Relaxed crystal structures

Ti3Si (P42/n), relaxed in r2SCAN:
{"group": "P4_2/n", "origin": 2, "cell": {"a": 10.14, "c": 5.095}, "sites": [["Ti", "8g", 0.0334, 0.5704, 0.2464], ["Ti", "8g", 0.1068, 0.2203, 0.0289], ["Ti", "8g", 0.1414, 0.6677, 0.7167], ["Si", "8g", 0.0456, 0.2063, 0.536]]}

Nb3Si (P42/n), relaxed in r2SCAN:
{"group": "P4_2/n", "origin": 2, "cell": {"a": 10.227, "c": 5.206}, "sites": [["Nb", "8g", 0.0363, 0.5602, 0.2351], ["Nb", "8g", 0.1042, 0.2335, 0.0239], ["Nb", "8g", 0.153, 0.6652, 0.7157], ["Si", "8g", 0.0444, 0.2216, 0.5303]]}

Ta3Si (P42/n), relaxed in r2SCAN:
{"group": "P4_2/n", "origin": 2, "cell": {"a": 10.168, "c": 5.193}, "sites": [["Ta", "8g", 0.0364, 0.5629, 0.2357], ["Ta", "8g", 0.104, 0.2312, 0.0244], ["Ta", "8g", 0.1496, 0.6641, 0.7189], ["Si", "8g", 0.045, 0.2194, 0.5309]]}

Y3Sb (P42/n), relaxed in r2SCAN:
{"group": "P4_2/n", "origin": 2, "cell": {"a": 12.431, "c": 6.219}, "sites": [["Y", "8g", 0.0369, 0.5779, 0.2292], ["Y", "8g", 0.1075, 0.2175, 0.0369], ["Y", "8g", 0.1404, 0.6673, 0.7137], ["Sb", "8g", 0.0499, 0.2063, 0.5428]]}

La3Ge (P42/n), relaxed in r2SCAN:
{"group": "P4_2/n", "origin": 2, "cell": {"a": 12.829, "c": 6.288}, "sites": [["La", "8g", 0.0276, 0.5714, 0.24], ["La", "8g", 0.1106, 0.2206, 0.0225], ["La", "8g", 0.1385, 0.6657, 0.7214], ["Ge", "8g", 0.0466, 0.2072, 0.5308]]}

AuIn3 (P42/n), relaxed in r2SCAN:
{"group": "P4_2/n", "origin": 2, "cell": {"a": 11.833, "c": 5.363}, "sites": [["Au", "8g", 0.0362, 0.1976, 0.0129], ["In", "8g", 0.021, 0.5754, 0.7698], ["In", "8g", 0.1145, 0.2287, 0.518], ["In", "8g", 0.1417, 0.6773, 0.2587]]}
